Relaxed structures from a DFT study of the aqueous equilibrium [Ce(NH3)(H2O)8]³⁺ ⇌ [Ce(NH3)(OH)(H2O)6]²⁺ + H2O + H⁺

They can include metastable forms and fragments. Learned potentials proposed many of the starting structures.

A dissolved species (1 Ce, 19 H, 1 N and 8 O atoms, charge +3, doublet), relaxed in B3LYP-D4 in a continuum of water:
29
pbc="F F F"
Ce 0.005 -0.02 0.002
N 1.072 -1.768 1.69
H 1.638 -2.469 1.206
H 0.345 -2.28 2.195
H 1.677 -1.343 2.398
O 1.417 1.761 -1.281
O 1.493 1.239 1.69
O -0.436 -0.227 -2.571
O 2.074 -1.179 -1.07
O -0.792 -2.445 -0.482
O -2.587 -0.093 -0.478
O -1.365 -0.121 2.22
O -1.048 2.36 0.292
H 0.928 2.527 -1.62
H 1.943 1.439 -2.03
H 1.253 1.172 2.628
H 1.6 2.188 1.518
H -1.221 -0.72 -2.856
H -0.472 0.616 -3.05
H 2.249 -0.926 -1.99
H 2.924 -1.077 -0.611
H -1.56 -2.489 -1.074
H -0.133 -3.04 -0.872
H -3.159 0.333 0.18
H -2.815 0.326 -1.322
H -0.868 -0.054 3.05
H -2.045 0.569 2.279
H -1.691 2.618 -0.387
H -0.424 3.101 0.348

A dissolved species (1 Ce, 17 H, 1 N and 7 O atoms, charge +3, doublet), relaxed in B3LYP-D4 in a continuum of water:
26
pbc="F F F"
Ce 0.042 -0.006 0.012
N -0.97 -2.147 -1.136
H -0.593 -3.017 -0.75
H -0.785 -2.169 -2.142
H -1.986 -2.194 -1.026
O -1.482 0.706 -1.949
O -1.858 1.441 0.949
O 1.747 -1.76 0.779
O 1.096 0.988 2.129
O 1.693 -0.279 -1.925
O -1.085 -1.413 1.849
O 0.798 2.379 -0.645
H 1.091 1.952 2.245
H -1.715 1.648 -1.965
H 2.69 -1.559 0.672
H -1.926 1.479 1.917
H 0.821 3.037 0.068
H 2.212 -1.097 -1.986
H -1.026 -1.043 2.745
H 1.992 0.7 2.366
H 1.654 -2.115 1.677
H 2.328 0.444 -2.052
H -1.883 2.364 0.652
H 0.319 2.805 -1.374
H -1.155 0.509 -2.842
H -2.018 -1.651 1.731

A dissolved species (1 Ce, 15 H, 1 N and 6 O atoms, charge +3, doublet), relaxed in B3LYP-D4 in a continuum of water:
23
pbc="F F F"
Ce -0.192 0.064 -0.028
N 0.859 1.691 1.734
H 1.797 1.409 2.032
H 0.29 1.76 2.583
H 0.943 2.64 1.361
O -2.229 -1.284 0.671
O 0.781 -1.662 1.589
O 2.258 0.285 -0.678
O -2.019 1.812 0.339
O -0.26 1.144 -2.303
O -0.08 -1.99 -1.552
H -2.179 -2.249 0.575
H -1.839 2.733 0.088
H 0.593 -2.661 -1.35
H 1.743 -1.796 1.582
H 2.515 -0.168 -1.497
H -1.121 1.299 -2.724
H -2.901 1.613 -0.015
H 0.326 0.827 -3.01
H 0.393 -2.553 1.581
H 2.935 0.042 -0.025
H -2.608 -1.128 1.552
H -0.006 -1.828 -2.506

A dissolved species (1 Ce, 21 H, 1 N and 9 O atoms, charge +3, doublet), relaxed in B3LYP-D4 in a continuum of water:
32
pbc="F F F"
Ce -0.049 0.024 0.045
N 0.853 -1.675 -1.749
H 1.873 -1.658 -1.81
H 0.5 -1.455 -2.683
H 0.587 -2.644 -1.556
O 1.958 -1.511 1.169
O 2.308 0.801 -0.757
O -0.589 -2.486 0.966
O -0.273 1.079 -2.327
O -1.6 -0.1 2.174
O 0.468 2.679 0.151
O 1.086 0.802 2.342
O -2.13 -1.053 -1.099
O -2.219 1.616 -0.255
H 2.708 -1.795 0.625
H 1.414 -2.307 1.309
H 2.327 1.735 -0.488
H 3.069 0.387 -0.321
H -1.321 -2.39 1.597
H -0.873 -3.166 0.337
H 0.529 1.521 -2.649
H -0.946 1.776 -2.26
H -2.415 0.42 2.1
H -1.089 0.319 2.886
H 0.31 3.112 1.004
H -0.03 3.205 -0.495
H 1.572 1.641 2.355
H 1.765 0.106 2.406
H -2.437 -0.599 -1.9
H -2.078 -1.991 -1.34
H -3.083 1.208 -0.091
H -2.195 2.4 0.314

A dissolved species (1 Ce, 19 H, 1 N and 8 O atoms, charge +3, doublet), relaxed in B3LYP-D4 in a continuum of water:
29
pbc="F F F"
Ce 0.002 -0.026 0.014
N 1.624 0.303 2.075
H 1.727 -0.552 2.627
H 1.313 1.033 2.72
H 2.564 0.566 1.768
O 1.593 -2.094 0.177
O 2.165 0.454 -1.327
O -2.47 -0.756 -0.405
O -0.097 -1.455 -2.168
O -0.908 1.519 -1.884
O -1.557 1.296 1.607
O 0.796 2.479 0.236
O -0.796 -1.617 1.908
H 0.613 2.915 1.083
H 2.288 -2.113 -0.5
H -0.154 -2.252 2.261
H -1.817 1.31 -2.154
H -0.041 -2.416 -2.049
H -1.913 2.129 1.259
H 2.379 1.396 -1.415
H -3.147 -0.116 -0.134
H -2.696 -0.999 -1.317
H -2.323 0.817 1.962
H -0.847 -1.312 -2.766
H 2.215 0.088 -2.224
H 0.296 2.988 -0.423
H -1.572 -2.144 1.657
H -0.392 1.515 -2.706
H 1.155 -2.958 0.116

A dissolved species (1 Ce, 17 H, 1 N and 7 O atoms, charge +3, doublet), relaxed in B3LYP-D4 in a continuum of water:
26
pbc="F F F"
Ce 0.063 -0.027 -0.017
N -0.937 -2.455 0.092
H -0.22 -3.165 -0.083
H -1.35 -2.676 1.002
H -1.671 -2.605 -0.606
O -0.072 -0.773 -2.477
O 1.38 -1.411 1.708
O -1.25 0.384 2.135
O -0.196 2.24 -1.223
O 1.417 1.696 1.35
O 2.443 -0.118 -0.965
O -2.398 0.225 -0.713
H -0.883 -0.545 -2.959
H 0.66 -0.521 -3.063
H 2.067 -0.906 2.173
H 0.875 -1.857 2.407
H -2.046 0.938 2.076
H -0.782 0.68 2.932
H 0.595 2.801 -1.263
H -0.539 2.211 -2.131
H 0.899 2.277 1.93
H 2.004 2.286 0.852
H 3.159 0.133 -0.359
H 2.615 0.37 -1.786
H -3.083 -0.312 -0.285
H -2.749 1.13 -0.727

A dissolved species (1 Ce, 15 H, 1 N and 6 O atoms, charge +3, doublet), relaxed in B3LYP-D4 in a continuum of water:
23
pbc="F F F"
Ce 0.018 -0.02 0.156
N 2.409 0.284 -0.909
H 2.391 0.883 -1.739
H 2.825 -0.606 -1.198
H 3.067 0.713 -0.252
O -0.181 2.45 -0.394
O -0.586 0.11 -2.314
O -0.527 0.997 2.418
O -2.502 -0.265 0.379
O 1.505 -1.219 1.822
O -0.232 -2.451 -0.509
H -0.915 -2.693 -1.156
H -2.996 -0.591 -0.391
H -1.464 0.463 -2.529
H -1.245 1.648 2.476
H -0.435 2.714 -1.292
H 2.064 -1.954 1.521
H -0.303 -3.106 0.205
H -3.018 0.482 0.722
H 0.197 1.355 2.957
H 1.115 -1.511 2.662
H -0.69 3.019 0.206
H -0.497 -0.701 -2.841

A dissolved species (1 Ce, 19 H, 1 N and 8 O atoms, charge +3, doublet), relaxed in B3LYP-D4 in a continuum of water:
29
pbc="F F F"
Ce -0.013 -0.002 -0.029
N -1.344 0.676 -2.205
H -1.179 0.024 -2.975
H -1.118 1.61 -2.555
H -2.352 0.667 -2.028
O -1.194 2.33 0.267
O -2.398 -0.243 0.973
O 0.324 1.008 2.37
O 1.371 -0.846 -2.064
O 0.009 -1.993 1.668
O -1.135 -2.124 -1.06
O 1.533 1.89 -0.876
O 2.455 -0.558 0.659
H -0.889 2.695 1.114
H -0.979 3.008 -0.393
H -2.786 0.593 1.275
H -2.48 -0.855 1.722
H -0.268 0.67 3.061
H 1.221 0.888 2.721
H 0.928 -1.45 -2.68
H 2.167 -1.317 -1.767
H 0.566 -1.888 2.455
H 0.243 -2.861 1.302
H -1.895 -2.437 -0.543
H -0.546 -2.891 -1.132
H 1.715 2.612 -0.253
H 2.4 1.622 -1.222
H 2.573 -1.022 1.503
H 3.068 0.193 0.689

A dissolved species with 12 outer waters (1 Ce, 43 H, 1 N and 20 O atoms, charge +3, doublet), relaxed in B3LYP-D4 in a continuum of water:
65
pbc="F F F"
Ce 0.308 -0.753 0.364
N 0.424 -2.964 1.819
H 0.772 -2.781 2.763
H 1.035 -3.671 1.406
H -0.498 -3.393 1.923
O 2.307 1.04 0.013
O 1.807 -0.251 2.412
O 0.533 -0.038 -2.167
O 2.525 -2.023 -0.126
O -0.312 -2.824 -1.063
O -2.177 -0.417 -0.605
O -1.27 -0.622 2.391
O -0.458 1.767 0.623
H 2 1.851 -0.42
H 3.069 0.719 -0.525
H 1.273 0.19 3.12
H 2.361 0.451 2.03
H -0.186 -0.343 -2.774
H 0.441 0.943 -2.157
H 2.403 -2.664 -0.86
H 3.256 -1.448 -0.438
H -1.146 -2.841 -1.576
H 0.405 -3.116 -1.669
H -2.823 -0.165 0.101
H -2.149 0.341 -1.212
H -0.905 -0.003 3.066
H -2.184 -0.316 2.201
H -0.338 2.177 -0.269
H 0.099 2.292 1.243
O -1.487 -0.68 -3.913
H -2.025 -1.412 -3.528
H -1.28 -0.939 -4.824
O 2.711 -0.979 -3.503
H 1.915 -0.549 -3.096
H 2.736 -0.689 -4.427
O 0.864 3.248 2.538
H 1.83 3.337 2.492
H 0.53 4.153 2.642
O -2.763 -2.441 -2.297
H -3.61 -2.911 -2.284
H -2.811 -1.731 -1.613
O -3.716 0.288 1.501
H -4.642 0.079 1.694
H -3.62 1.275 1.526
O -0.21 2.592 -1.952
H 0.168 3.413 -2.299
H -1.065 2.44 -2.433
O 1.974 -3.407 -2.468
H 2.297 -2.661 -3.027
H 2.334 -4.222 -2.847
O -2.874 2.839 1.456
H -2.011 2.496 1.118
H -3.217 3.404 0.747
O 4.251 -0.237 -1.39
H 5.203 -0.08 -1.48
H 3.901 -0.452 -2.287
O -2.437 1.833 -3.273
H -3.28 1.748 -2.803
H -2.195 0.918 -3.552
O 0.099 1.056 4.063
H 0.194 1.11 5.043
H 0.303 1.943 3.696
O 0.357 1.071 6.802
H -0.239 1.688 7.256
H 1.244 1.324 7.104

A dissolved species with 12 outer waters (1 Ce, 43 H, 1 N and 20 O atoms, charge +3, doublet), relaxed in B3LYP-D4 in a continuum of water:
65
pbc="F F F"
Ce 0.207 -0.735 0.299
N 1.014 -2.57 2.086
H 1.976 -2.884 1.949
H 0.424 -3.403 2.044
H 0.956 -2.222 3.045
O 1.771 1.101 -0.731
O 1.732 0.275 2.226
O 0.162 -0.856 -2.346
O 2.504 -1.842 -0.375
O -0.591 -3.099 -0.365
O -2.226 -0.517 -0.556
O -1.455 -1.114 2.265
O -0.656 1.646 1.014
H 1.304 1.891 -1.089
H 2.274 0.735 -1.481
H 1.234 0.174 3.073
H 1.825 1.244 2.096
H -0.48 -1.527 -2.666
H -0.041 -0.029 -2.846
H 2.831 -1.476 -1.228
H 3.178 -1.609 0.312
H -1.048 -3.104 -1.233
H 0.179 -3.71 -0.468
H -2.836 -0.172 0.13
H -2.419 0.011 -1.363
H -1.015 -0.832 3.098
H -2.265 -0.566 2.194
H -1.243 2.112 0.371
H 0.116 2.239 1.148
O -2.809 1.133 -2.684
H -2.017 1.236 -3.266
H -3.58 1.06 -3.265
O -1.68 -2.842 -2.926
H -1.528 -3.528 -3.595
H -2.612 -2.589 -3.02
O 2.846 -0.612 -2.779
H 3.331 -0.854 -3.582
H 1.903 -0.851 -2.927
O 0.396 3.231 -1.846
H 0.762 4.12 -1.967
H -0.502 3.346 -1.453
O -2.134 3.006 -0.827
H -2.554 2.417 -1.5
H -2.787 3.684 -0.598
O 1.782 -4.476 -0.524
H 2.191 -3.576 -0.518
H 2.011 -4.855 -1.386
O -0.339 1.438 -3.748
H -0.003 1.554 -4.649
H 0.02 2.184 -3.207
O -1.498 2.181 3.615
H -2.438 1.978 3.739
H -1.318 1.986 2.664
O 1.64 3.012 1.731
H 1.606 3.647 2.464
H 2.262 3.388 1.088
O -3.709 0.389 1.613
H -4.617 0.093 1.786
H -3.722 1.352 1.73
O 0 0.034 4.33
H -0.536 0.865 4.264
H 0.126 -0.148 5.273
O 4.038 -1.113 1.747
H 4.772 -0.505 1.576
H 3.287 -0.543 2.039

A dissolved species with 12 outer waters (1 Ce, 41 H, 1 N and 19 O atoms, charge +3, doublet), relaxed in B3LYP-D4 in a continuum of water:
62
pbc="F F F"
Ce -0.675 0.017 -0.27
N -2.863 -1.174 -1.176
H -2.816 -2.188 -1.052
H -3.031 -1.005 -2.169
H -3.698 -0.861 -0.676
O -1.632 1.386 -2.202
O -2.17 1.735 0.755
O 1.324 -1.679 0.223
O 0.578 0.743 1.934
O -0.118 -1.421 -2.387
O -1.731 -1.418 1.502
O 1.279 1.496 -1.084
H 0.619 1.725 2.027
H -1.141 2.222 -2.359
H 2.104 -1.46 -0.312
H -2.447 1.655 1.704
H 1.972 1.825 -0.458
H -0.109 -2.362 -2.091
H -1.467 -1.285 2.437
H 1.516 0.453 1.993
H 1.641 -1.709 1.139
H 0.82 -1.187 -2.606
H -1.859 2.664 0.628
H 0.922 2.303 -1.528
H -1.673 0.903 -3.061
H -1.859 -2.389 1.343
O -2.08 -3.993 0.761
H -1.336 -4.044 0.11
H -1.899 -4.687 1.413
O 0.997 3.472 1.98
H 1.865 3.307 1.54
H 1.195 3.928 2.811
O 2.337 -0.356 -2.833
H 3.107 -0.785 -2.431
H 2.084 0.366 -2.21
O 3.293 0.138 2.135
H 3.666 0.139 3.031
H 3.677 -0.639 1.699
O -1.727 -0.362 -4.318
H -1.228 -0.172 -5.127
H -1.116 -0.888 -3.749
O -0.012 -3.8 -1.008
H 0.493 -4.605 -1.274
H 0.594 -3.255 -0.463
O 3.148 2.45 0.667
H 3.391 1.659 1.202
H 3.976 2.828 0.334
O -0.072 3.631 -2.103
H 0.177 4.361 -2.688
H -0.423 4.029 -1.267
O -2.963 1.411 3.336
H -2.267 0.818 3.705
H -2.921 2.219 3.869
O -0.928 -0.339 3.901
H -0.243 0.086 3.325
H -0.483 -0.617 4.714
O -1.036 4.214 0.357
H -0.279 4.082 0.983
H -1.47 5.038 0.623
O 1.285 -6.1 -1.779
H 1.741 -6.551 -1.05
H 1.973 -5.97 -2.451

A dissolved species with 12 outer waters (1 Ce, 41 H, 1 N and 19 O atoms, charge +3, doublet), relaxed in B3LYP-D4 in a continuum of water:
62
pbc="F F F"
Ce -0.646 0.138 -0.218
N -1.926 -1.72 -1.603
H -1.555 -2.653 -1.415
H -1.854 -1.572 -2.611
H -2.923 -1.751 -1.381
O -1.942 1.285 -2.134
O -2.296 1.817 0.816
O 0.815 -1.81 0.613
O 0.447 0.968 2.003
O 0.805 -0.582 -2.233
O -2.193 -1.132 1.327
O 0.768 2.269 -0.769
H 0.555 1.947 2
H -1.698 2.233 -2.202
H 1.766 -1.606 0.425
H -2.519 1.587 1.731
H 0.87 2.829 0.038
H 0.947 -1.548 -2.429
H -1.994 -0.914 2.266
H 1.328 0.592 2.268
H 0.77 -1.971 1.589
H 1.69 -0.159 -2.174
H -2.133 2.79 0.823
H 0.312 2.848 -1.423
H -1.665 0.903 -3.002
H -2.23 -2.121 1.266
O 3.397 -1.031 0.221
H 4.102 -1.638 -0.046
H 3.378 -0.309 -0.454
O -2.321 -3.827 1.005
H -2.285 -4.342 1.825
H -1.502 -4.069 0.51
O 2.756 -0.221 2.808
H 2.254 -1 3.127
H 3.121 -0.507 1.942
O 2.993 0.951 -1.603
H 3.621 1.439 -2.157
H 2.302 1.596 -1.31
O 0.79 -2.183 3.321
H 0.708 -3.063 3.717
H 0.038 -1.648 3.666
O 0.035 -4.166 -0.438
H 0.571 -4.9 -0.101
H 0.404 -3.346 -0.016
O 0.965 -3.196 -2.856
H 0.654 -3.668 -2.047
H 1.854 -3.543 -3.027
O 0.703 3.663 1.577
H 1.334 4.309 1.927
H -0.154 4.133 1.449
O -1.816 4.535 0.957
H -2.373 4.991 1.609
H -1.901 5.058 0.142
O -0.833 0.097 -4.339
H -0.435 0.708 -4.977
H -0.112 -0.13 -3.706
O -1.178 -0.322 3.747
H -0.624 0.329 3.249
H -1.519 0.135 4.529
O -0.791 3.818 -2.43
H -1.09 4.658 -2.048
H -0.541 4.026 -3.344
